Relaxed structures: GaSb/InAs on InAs0.8125P0.1875(001)

Each layer is strained to the substrate's lattice, and an alloy is one quasirandom cell.

A superlattice of the two layers (As6Ga6In6Sb6), relaxed in r2SCAN:
24
Lattice="4.2766 0 0 0 4.2766 0 0 0 36.8987" pbc="T T T"
Ga 0 0 0.779
Sb 2.138 0 2.319
Ga 2.138 2.138 3.856
Sb 0 2.138 5.396
Ga 0 0 6.936
Sb 2.138 0 8.479
Ga 2.138 2.138 10.021
Sb 0 2.138 11.561
Ga 0 0 13.102
Sb 2.138 0 14.643
Ga 2.138 2.138 16.186
Sb 0 2.138 17.713
In 0 0 19.483
As 2.138 0 21.016
In 2.138 2.138 22.552
As 0 2.138 24.083
In 0 0 25.616
As 2.138 0 27.148
In 2.138 2.138 28.681
As 0 2.138 30.212
In 0 0 31.745
As 2.138 0 33.277
In 2.138 2.138 34.808
As 0 2.138 36.354
